Relaxed structures: P63/mmc InGaO3(10-12) on Fm-3m PbTe(110)

2 cells of InGaO3(10-12) on 3 of PbTe(110), with [1-210] along [001]; the film is strained by +3.5% and −2.0% in the plane and −0.3% along its normal. The learned potential PET-MAD placed the film on the substrate, for up to three pairs of terminations. DFT then relaxed up to 6 Å on each side of the interface, with the rest of the substrate held and the rest of the film rigid, and the same atoms of each slab alone.

The interface (28 Ga, 28 In, 84 O, 30 Pb and 30 Te atoms), relaxed in r2SCAN+rVV10:
200
Lattice="0 6.5078 0 -13.8051 0 0 0 0 53.76" pbc="T T F"
Te -11.507 6.439 6.659
Te -6.905 6.439 6.659
Te -2.303 6.439 6.659
Pb -11.506 3.416 6.836
Pb -6.904 3.416 6.836
Pb -2.302 3.416 6.836
Pb -9.204 6.506 8.767
Pb -4.602 6.506 8.767
Pb 0 6.506 8.767
Te -9.206 3.228 8.889
Te -4.604 3.228 8.889
Te -0.003 3.228 8.889
Te -11.504 0 11.3
Te -6.902 0 11.3
Te -2.301 0 11.3
Pb -11.504 3.254 11.3
Pb -6.902 3.254 11.3
Pb -2.301 3.254 11.3
Pb -9.203 0 13.601
Pb -4.602 0 13.601
Pb 0 0 13.601
Te -9.203 3.254 13.601
Te -4.602 3.254 13.601
Te 0 3.254 13.601
Te -11.504 0 15.902
Te -6.902 0 15.902
Te -2.301 0 15.902
Pb -11.504 3.254 15.902
Pb -6.902 3.254 15.902
Pb -2.301 3.254 15.902
Pb -9.203 0 18.203
Pb -4.602 0 18.203
Pb 0 0 18.203
Te -9.203 3.254 18.203
Te -4.602 3.254 18.203
Te 0 3.254 18.203
Te -11.504 0 20.504
Te -6.902 0 20.504
Te -2.301 0 20.504
Pb -11.504 3.254 20.504
Pb -6.902 3.254 20.504
Pb -2.301 3.254 20.504
Pb -9.203 0 22.805
Pb -4.602 0 22.805
Pb 0 0 22.805
Te -9.203 3.254 22.805
Te -4.602 3.254 22.805
Te 0 3.254 22.805
Pb -6.965 3.085 25.074
Te -6.846 6.349 25.078
Te -11.594 0.184 25.198
Te -2.292 6.423 25.164
Pb -2.258 3.225 25.339
Pb -11.639 3.468 25.33
Te -9.24 3.087 27.104
Pb -4.575 6.339 27.059
Te -4.664 2.895 27.362
Pb -9.206 5.988 27.426
Te -0.193 3.59 27.821
Pb -13.005 0.615 27.892
O -10.999 5.449 28.948
O -11.427 1.815 29.039
O -7.47 5.391 29.19
O -7.446 2.061 29.315
O -2.526 0.49 29.819
Ga -7.13 3.731 29.913
O -2.636 3.76 29.925
Ga -7.101 0.463 30.024
In -11.11 3.655 29.998
In -3.925 2.137 30.114
In -10.777 0.422 30.413
In -3.812 5.377 30.355
O -5.321 0.446 30.604
Ga -0.869 3.714 30.574
O -5.392 3.815 30.633
Ga -0.947 0.474 30.852
O -12.887 3.731 31.324
O -12.911 0.442 31.357
O -8.387 0.451 31.468
O -8.219 3.738 31.495
O -1.279 2.137 31.619
O -10.484 2.184 31.598
O -1.334 5.323 31.618
O -10.5 5.238 31.651
Ga -8.651 2.127 32.359
O -3.945 2.115 32.381
Ga -8.659 5.317 32.394
O -3.944 5.362 32.5
In -5.312 0.492 32.84
In -12.339 2.11 32.756
In -5.377 3.729 32.806
In -12.33 5.323 32.774
O -6.798 2.079 33.163
O -6.797 5.386 33.177
Ga -2.168 2.12 33.272
Ga -2.143 5.345 33.319
O -11.748 0.472 34.086
O -2.589 0.489 34.142
O -9.458 2.097 34.094
O -0.327 2.097 34.067
O -11.76 3.713 34.118
O -9.458 5.347 34.12
O -0.326 5.352 34.074
O -2.586 3.721 34.158
Ga -9.905 0.47 34.953
O -5.254 0.483 34.987
Ga -9.905 3.724 34.953
O -5.254 3.737 34.987
In -13.574 0.472 35.392
In -6.669 2.096 35.389
In -13.574 3.726 35.392
In -6.669 5.35 35.389
O -8.086 0.457 35.791
Ga -3.439 0.472 35.829
O -8.086 3.711 35.791
Ga -3.439 3.725 35.829
O -1.609 0.461 36.644
O -1.609 3.715 36.644
O -10.753 0.469 36.664
O -13.021 2.113 36.728
O -3.874 2.1 36.707
O -10.753 3.723 36.664
O -13.021 5.367 36.728
O -3.874 5.354 36.707
Ga -11.191 2.097 37.54
Ga -11.191 5.351 37.54
O -6.539 2.11 37.575
O -6.539 5.364 37.575
In -7.955 0.469 37.977
In -1.054 2.099 37.979
In -7.955 3.723 37.977
In -1.054 5.353 37.979
O -9.372 2.084 38.379
Ga -4.724 2.099 38.416
O -9.372 5.337 38.379
Ga -4.724 5.353 38.416
O -2.894 2.088 39.231
O -2.894 5.342 39.231
O -5.159 0.473 39.295
O -0.501 0.486 39.316
O -12.038 2.096 39.251
O -5.159 3.727 39.295
O -0.501 3.74 39.316
O -12.038 5.35 39.251
Ga -12.476 0.47 40.128
Ga -12.476 3.724 40.128
O -7.825 0.483 40.162
O -7.825 3.737 40.162
In -2.339 0.472 40.566
In -9.24 2.096 40.564
In -2.339 3.726 40.566
In -9.24 5.35 40.564
O -10.657 0.457 40.966
Ga -6.009 0.472 41.004
O -10.657 3.711 40.966
Ga -6.009 3.725 41.004
O -13.346 0.471 41.774
O -13.346 3.725 41.774
O -4.152 0.472 41.861
O -6.434 2.1 41.886
O -1.797 2.101 41.914
O -4.152 3.726 41.861
O -6.434 5.354 41.886
O -1.797 5.355 41.914
Ga -13.758 2.098 42.574
Ga -13.758 5.352 42.574
O -9.115 2.093 42.772
O -9.115 5.347 42.772
In -10.502 0.467 43.138
In -10.502 3.72 43.138
In -3.674 2.099 43.203
In -3.674 5.353 43.203
O -11.941 2.094 43.426
O -11.941 5.348 43.426
Ga -7.231 2.095 43.657
Ga -7.231 5.349 43.657
O -0.613 2.099 44.329
O -0.613 5.353 44.329
O -5.417 2.094 44.428
O -5.417 5.348 44.428
O -7.726 0.468 44.486
O -7.726 3.722 44.486
O -2.926 0.473 44.596
O -2.926 3.727 44.596
Ga -1.163 0.471 45.106
Ga -1.163 3.725 45.106
O -10.712 0.467 45.401
O -10.712 3.721 45.401
In -12.183 2.098 45.565
In -12.183 5.351 45.565
In -4.873 0.48 45.959
In -4.873 3.734 45.959
Ga -8.854 0.468 46.062
Ga -8.854 3.722 46.062
O -13.448 0.472 46.204
O -13.448 3.725 46.204
O -8.63 2.095 46.764
O -8.63 5.349 46.764
O -4.503 2.108 47.057
O -4.503 5.362 47.057

The strained slab of P63/mmc InGaO3(10-12) alone (28 Ga, 28 In and 84 O atoms), relaxed in r2SCAN+rVV10:
140
Lattice="0 6.5078 0 -13.8051 0 0 0 0 32" pbc="T T F"
O -11.231 5.343 6.899
O -11.816 2.089 7.079
O -7.329 2.091 7.24
O -7.265 5.345 7.219
O -2.506 0.464 7.822
O -2.506 3.718 7.822
Ga -7.084 0.462 7.933
Ga -7.084 3.72 7.933
In -11.141 0.466 8.034
In -11.142 3.712 8.034
In -3.771 2.091 8.427
In -3.775 5.345 8.424
O -5.244 0.469 8.598
O -5.244 3.713 8.598
Ga -0.98 0.466 8.902
Ga -0.98 3.716 8.902
O -13.026 0.44 9.429
O -13.026 3.74 9.429
O -8.225 0.458 9.502
O -8.225 3.723 9.502
O -10.518 2.091 9.559
O -10.549 5.345 9.605
O -1.503 2.091 9.686
O -1.515 5.345 9.683
Ga -8.719 2.09 10.326
Ga -8.741 5.344 10.329
O -4.003 2.091 10.568
O -4.007 5.345 10.565
In -12.269 2.089 10.788
In -12.28 5.343 10.818
In -5.449 0.463 10.856
In -5.449 3.719 10.856
O -6.841 2.091 11.219
O -6.841 5.345 11.224
Ga -2.191 2.091 11.426
Ga -2.195 5.344 11.424
O -9.513 2.086 12.107
O -0.344 2.088 12.09
O -9.511 5.34 12.121
O -0.349 5.342 12.098
O -11.788 0.471 12.152
O -2.6 0.463 12.227
O -11.788 3.707 12.152
O -2.6 3.718 12.227
Ga -9.938 0.46 12.996
O -5.286 0.473 13.03
Ga -9.938 3.714 12.996
O -5.286 3.727 13.03
In -13.606 0.463 13.435
In -6.702 2.086 13.432
In -13.606 3.717 13.435
In -6.702 5.34 13.432
O -8.119 0.447 13.835
O -8.119 3.701 13.835
Ga -3.471 0.462 13.872
Ga -3.471 3.716 13.872
O -10.785 0.46 14.707
O -1.641 0.451 14.687
O -10.785 3.714 14.707
O -1.641 3.705 14.687
O -13.053 2.104 14.771
O -3.906 2.09 14.75
O -3.906 5.344 14.75
O -13.053 5.357 14.771
Ga -11.223 2.087 15.583
O -6.572 2.1 15.618
Ga -11.223 5.341 15.583
O -6.572 5.354 15.618
In -7.987 0.459 16.02
In -1.086 2.09 16.022
In -7.987 3.713 16.02
In -1.086 5.344 16.022
O -9.404 2.074 16.422
O -9.404 5.328 16.422
Ga -4.756 2.089 16.459
Ga -4.756 5.343 16.459
O -5.191 0.463 17.338
O -12.07 2.087 17.294
O -2.927 2.079 17.274
O -5.191 3.717 17.338
O -12.07 5.34 17.294
O -2.927 5.332 17.274
O -0.534 0.477 17.359
O -0.534 3.73 17.359
Ga -12.508 0.46 18.171
O -7.857 0.473 18.205
Ga -12.508 3.714 18.171
O -7.857 3.727 18.205
In -2.371 0.463 18.61
In -9.272 2.086 18.607
In -2.371 3.717 18.61
In -9.272 5.34 18.607
O -10.689 0.447 19.009
Ga -6.042 0.462 19.047
O -10.689 3.701 19.009
Ga -6.042 3.716 19.047
O -13.379 0.461 19.817
O -13.379 3.715 19.817
O -4.184 0.462 19.904
O -6.467 2.09 19.929
O -4.184 3.716 19.904
O -6.467 5.344 19.929
O -1.83 2.091 19.957
O -1.83 5.345 19.957
Ga -13.79 2.088 20.617
Ga -13.79 5.342 20.617
O -9.147 2.084 20.815
O -9.147 5.338 20.815
In -10.534 0.457 21.181
In -3.706 2.089 21.246
In -10.534 3.711 21.181
In -3.706 5.343 21.246
O -11.973 2.084 21.469
O -11.973 5.338 21.469
Ga -7.264 2.086 21.7
Ga -7.264 5.339 21.7
O -0.645 2.089 22.372
O -0.645 5.343 22.372
O -7.758 0.458 22.529
O -5.449 2.085 22.471
O -7.758 3.712 22.529
O -5.449 5.338 22.471
O -2.958 0.463 22.639
O -2.958 3.717 22.639
Ga -1.196 0.462 23.149
Ga -1.196 3.716 23.149
O -10.744 0.458 23.444
O -10.744 3.712 23.444
In -12.215 2.088 23.608
In -12.215 5.342 23.608
In -4.905 0.471 24.003
In -4.905 3.725 24.003
Ga -8.886 0.459 24.105
Ga -8.886 3.712 24.105
O -13.48 0.462 24.247
O -13.48 3.716 24.247
O -8.662 2.085 24.807
O -8.662 5.339 24.807
O -4.536 2.099 25.1
O -4.536 5.353 25.1
